Relaxed structures from a DFT study of SiH3N(CH3)2 adsorbed on Mo/Si-terminated tetragonal MoSi2(110)

They can include metastable forms and reference structures, such as a clean host or a free molecule. Learned potentials proposed many of the starting structures, and made any amorphous part.

A slab (C2H9Mo28NSi57), relaxed in rev-vdW-DF2 with the first 42 atoms held:
97
Lattice="12.0174 0 0 -6.0044 10.4182 0 0 0 25" pbc="T T F"
Si 10.746 0.245 6
Mo 8.155 0.744 6
Si 5.564 1.243 6
Si 3.021 1.733 6
Mo 0.43 2.232 6
Si 9.857 2.732 6
Si 7.314 3.222 6
Mo 4.723 3.721 6
Si 2.132 4.22 6
Si -0.411 4.71 6
Mo -3.002 5.209 6
Si 6.424 5.708 6
Si 3.881 6.198 6
Mo 1.29 6.697 6
Si -1.301 7.197 6
Si -3.844 7.686 6
Mo 5.583 8.186 6
Si 2.992 8.685 6
Si 0.449 9.175 6
Mo -2.142 9.674 6
Si -4.733 10.173 6
Mo 0 0 8.274
Si 9.426 0.499 8.274
Si 6.884 0.989 8.274
Mo 4.293 1.488 8.274
Si 1.702 1.988 8.274
Si -0.841 2.477 8.274
Mo 8.585 2.977 8.274
Si 5.994 3.476 8.274
Si 3.451 3.966 8.274
Mo 0.86 4.465 8.274
Si -1.731 4.964 8.274
Si 7.744 5.454 8.274
Mo 5.153 5.953 8.274
Si 2.562 6.452 8.274
Si 0.019 6.942 8.274
Mo -2.572 7.441 8.274
Si 6.854 7.941 8.274
Si 4.312 8.431 8.274
Mo 1.721 8.93 8.274
Si -0.871 9.429 8.274
Si -3.413 9.919 8.274
Si 10.776 0.242 10.523
Mo 8.155 0.747 10.54
Si 5.533 1.251 10.525
Mo 0.434 2.236 10.515
Mo 4.717 3.725 10.514
Mo 9.011 5.18 10.543
Mo 1.294 6.719 10.533
Mo 5.585 8.184 10.509
Mo -2.142 9.671 10.513
Si 3.006 1.738 10.564
Si 9.871 2.726 10.574
Si 7.298 3.22 10.574
Si 2.13 4.23 10.57
Si -0.411 4.713 10.576
Si 6.425 5.705 10.576
Si 3.881 6.201 10.57
Si -1.304 7.189 10.573
Si -3.842 7.675 10.574
Si 2.991 8.684 10.588
Si 0.449 9.171 10.589
Si -4.717 10.166 10.561
Mo 0.027 -0.001 12.695
Si 9.549 0.48 12.692
Si 6.766 1.014 12.688
Mo 4.268 1.494 12.703
Mo 0.862 4.489 12.722
Mo 5.157 5.963 12.724
Mo -2.579 7.41 12.727
Si 1.664 2.001 12.841
Mo 8.561 2.855 12.81
Si 3.465 3.971 12.828
Si 2.542 6.479 12.84
Si 0.053 6.954 12.844
Si 6.834 7.949 12.838
Si 4.366 8.421 12.805
Mo 1.733 8.997 12.822
Si -0.932 9.415 12.814
Si -3.377 9.902 12.842
Si -0.777 2.477 12.861
Si 5.933 3.493 12.856
Si -1.765 4.958 12.859
Si 7.77 5.435 12.857
H 8.619 3.162 14.569
Si 8.271 1.376 14.972
N 1.901 9.871 15.029
H 3.96 9.368 15.32
H -0.196 10.159 15.333
H 9.492 1.362 15.847
H 7.111 1.811 15.823
H 2.796 8.099 15.801
H 0.425 8.553 15.816
C 2.981 9.185 15.784
C 0.65 9.631 15.794
H 3.024 9.555 16.825
H 0.754 9.996 16.833

A slab (C2H9Mo28NSi57), relaxed in rev-vdW-DF2 with the first 42 atoms held:
97
Lattice="12.0174 0 0 -6.0044 10.4182 0 0 0 25" pbc="T T F"
Si 10.746 0.245 6
Mo 8.155 0.744 6
Si 5.564 1.243 6
Si 3.021 1.733 6
Mo 0.43 2.232 6
Si 9.857 2.732 6
Si 7.314 3.222 6
Mo 4.723 3.721 6
Si 2.132 4.22 6
Si -0.411 4.71 6
Mo -3.002 5.209 6
Si 6.424 5.708 6
Si 3.881 6.198 6
Mo 1.29 6.697 6
Si -1.301 7.197 6
Si -3.844 7.686 6
Mo 5.583 8.186 6
Si 2.992 8.685 6
Si 0.449 9.175 6
Mo -2.142 9.674 6
Si -4.733 10.173 6
Mo 0 0 8.274
Si 9.426 0.499 8.274
Si 6.884 0.989 8.274
Mo 4.293 1.488 8.274
Si 1.702 1.988 8.274
Si -0.841 2.477 8.274
Mo 8.585 2.977 8.274
Si 5.994 3.476 8.274
Si 3.451 3.966 8.274
Mo 0.86 4.465 8.274
Si -1.731 4.964 8.274
Si 7.744 5.454 8.274
Mo 5.153 5.953 8.274
Si 2.562 6.452 8.274
Si 0.019 6.942 8.274
Mo -2.572 7.441 8.274
Si 6.854 7.941 8.274
Si 4.312 8.431 8.274
Mo 1.721 8.93 8.274
Si -0.871 9.429 8.274
Si -3.413 9.919 8.274
Mo 8.157 0.745 10.511
Mo 0.436 2.23 10.503
Mo 4.725 3.721 10.519
Mo -2.99 5.221 10.54
Mo 1.297 6.694 10.517
Mo 5.578 8.189 10.518
Mo -2.147 9.662 10.534
Si 10.743 0.25 10.566
Si 5.567 1.244 10.563
Si 3.024 1.732 10.564
Si 9.861 2.729 10.558
Si 7.322 3.233 10.572
Si 2.137 4.214 10.566
Si -0.41 4.706 10.571
Si 6.43 5.709 10.585
Si 3.879 6.198 10.56
Si -1.294 7.187 10.565
Si -3.85 7.683 10.564
Si 2.992 8.688 10.572
Si 0.45 9.171 10.562
Si -4.733 10.172 10.569
Mo 12.01 0.004 12.717
Mo 4.294 1.476 12.718
Mo 8.602 2.977 12.71
Mo 0.869 4.446 12.718
Mo 5.136 5.965 12.709
Mo 1.706 8.935 12.719
Si 9.392 0.494 12.825
Si 6.919 1 12.816
Si 1.674 1.979 12.808
Si -0.811 2.476 12.799
Si 5.971 3.48 12.808
Si 3.477 3.96 12.822
Si -1.756 4.959 12.839
Si 2.536 6.455 12.835
Si 0.075 6.916 12.83
Mo -2.565 7.455 12.807
Si 6.838 7.934 12.796
Si 4.336 8.444 12.825
Si -0.874 9.46 12.8
Si -3.415 9.962 12.843
Si 7.701 5.398 13.142
H -1.946 8.123 14.33
N 7.669 5.461 15.17
Si -3.022 6.818 15.173
H 6.056 6.844 15.317
H 9.023 3.836 15.364
H 7.294 3.426 15.646
H 5.609 5.115 15.554
C 8.076 4.189 15.802
C 6.376 5.885 15.751
H -1.954 6.17 16.006
H -3.691 7.811 16.082
H 6.474 6.019 16.842
H 8.226 4.334 16.886

A slab (C2H9Mo28NSi57), relaxed in rev-vdW-DF2 with the first 42 atoms held:
97
Lattice="12.0174 0 0 -6.0044 10.4182 0 0 0 25" pbc="T T F"
Si 10.746 0.245 6
Mo 8.155 0.744 6
Si 5.564 1.243 6
Si 3.021 1.733 6
Mo 0.43 2.232 6
Si 9.857 2.732 6
Si 7.314 3.222 6
Mo 4.723 3.721 6
Si 2.132 4.22 6
Si -0.411 4.71 6
Mo -3.002 5.209 6
Si 6.424 5.708 6
Si 3.881 6.198 6
Mo 1.29 6.697 6
Si -1.301 7.197 6
Si -3.844 7.686 6
Mo 5.583 8.186 6
Si 2.992 8.685 6
Si 0.449 9.175 6
Mo -2.142 9.674 6
Si -4.733 10.173 6
Mo 0 0 8.274
Si 9.426 0.499 8.274
Si 6.884 0.989 8.274
Mo 4.293 1.488 8.274
Si 1.702 1.988 8.274
Si -0.841 2.477 8.274
Mo 8.585 2.977 8.274
Si 5.994 3.476 8.274
Si 3.451 3.966 8.274
Mo 0.86 4.465 8.274
Si -1.731 4.964 8.274
Si 7.744 5.454 8.274
Mo 5.153 5.953 8.274
Si 2.562 6.452 8.274
Si 0.019 6.942 8.274
Mo -2.572 7.441 8.274
Si 6.854 7.941 8.274
Si 4.312 8.431 8.274
Mo 1.721 8.93 8.274
Si -0.871 9.429 8.274
Si -3.413 9.919 8.274
Mo 8.153 0.745 10.513
Mo 0.426 2.211 10.541
Mo 4.724 3.739 10.526
Mo -2.997 5.212 10.514
Mo 1.285 6.697 10.512
Si -3.822 7.687 10.544
Si 2.973 8.69 10.545
Mo -2.135 9.675 10.505
Si 10.728 0.25 10.577
Si 5.565 1.252 10.562
Si 3.023 1.743 10.57
Si 9.856 2.732 10.578
Si 7.313 3.223 10.573
Si 2.128 4.219 10.577
Si -0.411 4.703 10.574
Si 6.439 5.703 10.569
Si 3.861 6.197 10.575
Si -1.291 7.19 10.568
Mo 5.585 8.197 10.557
Si 0.439 9.177 10.567
Si -4.718 10.175 10.553
Mo 4.299 1.504 12.713
Mo 8.58 2.979 12.728
Mo 0.852 4.447 12.729
Mo -2.569 7.45 12.723
Si 6.902 7.88 12.745
Si 4.236 8.391 12.749
Mo 1.702 8.931 12.709
Si 6.892 0.99 12.816
Si 5.96 3.486 12.845
Si 3.487 3.953 12.848
Si -1.76 4.967 12.832
Si 7.779 5.424 12.834
Mo 5.154 5.976 12.773
Si 0.045 6.934 12.837
Si -0.897 9.439 12.829
Si -3.359 9.947 12.77
Mo 6.022 10.374 12.788
Si 9.365 0.512 12.854
Si 1.678 2.006 12.859
Si -0.821 2.466 12.861
Si 2.5 6.439 12.851
H 5.072 5.639 14.5
H 0.034 0.098 14.646
Si 5.712 8.854 14.788
H -3.193 7.773 15.078
H -3.477 9.512 15.445
H 4.457 8.751 15.601
C -3.697 8.496 15.799
N 6.906 8.273 15.923
H 6.935 6.166 16.245
C 6.571 7.096 16.721
H 5.482 7.009 16.831
H -3.198 8.343 16.77
H 7.024 7.183 17.722

A slab (C2H9Mo28NSi57), relaxed in rev-vdW-DF2 with the first 42 atoms held:
97
Lattice="12.0174 0 0 -6.0044 10.4182 0 0 0 25" pbc="T T F"
Si 10.746 0.245 6
Mo 8.155 0.744 6
Si 5.564 1.243 6
Si 3.021 1.733 6
Mo 0.43 2.232 6
Si 9.857 2.732 6
Si 7.314 3.222 6
Mo 4.723 3.721 6
Si 2.132 4.22 6
Si -0.411 4.71 6
Mo -3.002 5.209 6
Si 6.424 5.708 6
Si 3.881 6.198 6
Mo 1.29 6.697 6
Si -1.301 7.197 6
Si -3.844 7.686 6
Mo 5.583 8.186 6
Si 2.992 8.685 6
Si 0.449 9.175 6
Mo -2.142 9.674 6
Si -4.733 10.173 6
Mo 0 0 8.274
Si 9.426 0.499 8.274
Si 6.884 0.989 8.274
Mo 4.293 1.488 8.274
Si 1.702 1.988 8.274
Si -0.841 2.477 8.274
Mo 8.585 2.977 8.274
Si 5.994 3.476 8.274
Si 3.451 3.966 8.274
Mo 0.86 4.465 8.274
Si -1.731 4.964 8.274
Si 7.744 5.454 8.274
Mo 5.153 5.953 8.274
Si 2.562 6.452 8.274
Si 0.019 6.942 8.274
Mo -2.572 7.441 8.274
Si 6.854 7.941 8.274
Si 4.312 8.431 8.274
Mo 1.721 8.93 8.274
Si -0.871 9.429 8.274
Si -3.413 9.919 8.274
Mo 8.156 0.746 10.512
Mo 0.434 2.256 10.547
Mo 4.727 3.72 10.509
Si 2.145 4.216 10.54
Mo 9.004 5.212 10.516
Mo 1.283 6.672 10.547
Mo 5.576 8.186 10.509
Mo -2.144 9.675 10.511
Si 10.745 0.248 10.566
Si 5.569 1.241 10.569
Si 3.024 1.732 10.569
Si 9.854 2.743 10.576
Si 7.313 3.221 10.563
Si -0.435 4.714 10.556
Si 6.429 5.71 10.566
Si 3.883 6.199 10.57
Si -1.309 7.187 10.578
Si -3.847 7.689 10.561
Si 2.99 8.688 10.565
Si 0.447 9.173 10.563
Si -4.734 10.169 10.571
Mo 4.294 1.49 12.717
Mo 8.587 2.968 12.712
Mo 5.152 5.952 12.714
Mo -2.579 7.453 12.712
Mo 1.715 8.936 12.714
Mo 6.006 10.411 12.719
Si 9.4 0.494 12.815
Si 6.91 0.995 12.823
Si 1.688 1.937 12.836
Si -0.817 2.485 12.83
Si 5.982 3.48 12.817
Si 3.497 3.959 12.806
Mo 0.913 4.454 12.832
Si 7.772 5.443 12.825
Si 2.565 6.501 12.839
Si 0.035 6.926 12.835
Si 6.829 7.939 12.802
Si 4.334 8.43 12.816
Si -0.888 9.436 12.809
Si -3.388 9.911 12.82
Si -1.792 4.981 13.159
H 1.774 4.266 14.37
Si 0.187 4.567 15.223
N -1.659 4.951 15.2
H 9.753 2.918 15.357
H -1.37 7.049 15.386
H 8.449 4.128 15.621
H -3.065 6.487 15.601
C 9.514 3.899 15.801
C -2.005 6.253 15.805
H 0.201 3.329 16.071
H 0.685 5.673 16.108
H 9.694 3.837 16.887
H -1.845 6.223 16.896

A slab (C2H9Mo28NSi57), relaxed in rev-vdW-DF2 with the first 42 atoms held:
97
Lattice="12.0174 0 0 -6.0044 10.4182 0 0 0 25" pbc="T T F"
Si 10.746 0.245 6
Mo 8.155 0.744 6
Si 5.564 1.243 6
Si 3.021 1.733 6
Mo 0.43 2.232 6
Si 9.857 2.732 6
Si 7.314 3.222 6
Mo 4.723 3.721 6
Si 2.132 4.22 6
Si -0.411 4.71 6
Mo -3.002 5.209 6
Si 6.424 5.708 6
Si 3.881 6.198 6
Mo 1.29 6.697 6
Si -1.301 7.197 6
Si -3.844 7.686 6
Mo 5.583 8.186 6
Si 2.992 8.685 6
Si 0.449 9.175 6
Mo -2.142 9.674 6
Si -4.733 10.173 6
Mo 0 0 8.274
Si 9.426 0.499 8.274
Si 6.884 0.989 8.274
Mo 4.293 1.488 8.274
Si 1.702 1.988 8.274
Si -0.841 2.477 8.274
Mo 8.585 2.977 8.274
Si 5.994 3.476 8.274
Si 3.451 3.966 8.274
Mo 0.86 4.465 8.274
Si -1.731 4.964 8.274
Si 7.744 5.454 8.274
Mo 5.153 5.953 8.274
Si 2.562 6.452 8.274
Si 0.019 6.942 8.274
Mo -2.572 7.441 8.274
Si 6.854 7.941 8.274
Si 4.312 8.431 8.274
Mo 1.721 8.93 8.274
Si -0.871 9.429 8.274
Si -3.413 9.919 8.274
Mo 0.428 2.233 10.502
Mo 4.724 3.737 10.53
Mo 9.007 5.214 10.518
Mo 1.284 6.71 10.528
Mo 5.594 8.181 10.508
Si 3.006 8.68 10.528
Mo -2.135 9.671 10.524
Si 10.746 0.259 10.564
Mo 8.152 0.72 10.551
Si 5.568 1.243 10.575
Si 3.023 1.728 10.566
Si 9.848 2.738 10.57
Si 7.306 3.223 10.579
Si 2.125 4.212 10.556
Si -0.425 4.704 10.561
Si 6.424 5.712 10.585
Si 3.892 6.204 10.58
Si -1.302 7.195 10.577
Si -3.843 7.689 10.565
Si 0.449 9.165 10.576
Si -4.723 10.179 10.557
Mo 0.012 0.023 12.697
Mo 4.304 1.48 12.716
Mo 8.568 2.992 12.723
Mo 0.835 4.435 12.704
Si 2.488 6.367 12.749
Mo -2.579 7.447 12.719
Si 4.36 8.526 12.732
Si 1.693 1.991 12.805
Si -0.837 2.467 12.807
Si 3.46 3.921 12.8
Si -1.775 4.971 12.833
Si 7.754 5.478 12.831
Mo 5.075 6.02 12.831
Si 6.836 7.978 12.817
Mo 1.79 8.85 12.845
Si -3.399 9.914 12.829
Si 9.42 0.553 12.871
Si 6.911 0.976 12.868
Si 5.941 3.502 12.863
Si 0.006 6.901 12.859
Si -0.887 9.426 12.85
H 1.444 9.114 14.571
Si 2.865 7.946 15.042
N 4.296 6.589 15.066
H 2.9 4.985 15.309
H 5.822 8.035 15.445
H 4.575 4.613 15.818
C 3.797 5.392 15.798
H 3.598 9.015 15.804
H 6.237 6.357 15.911
C 5.429 7.108 15.88
H 1.944 7.288 16.028
H 3.527 5.657 16.836
H 5.103 7.317 16.916
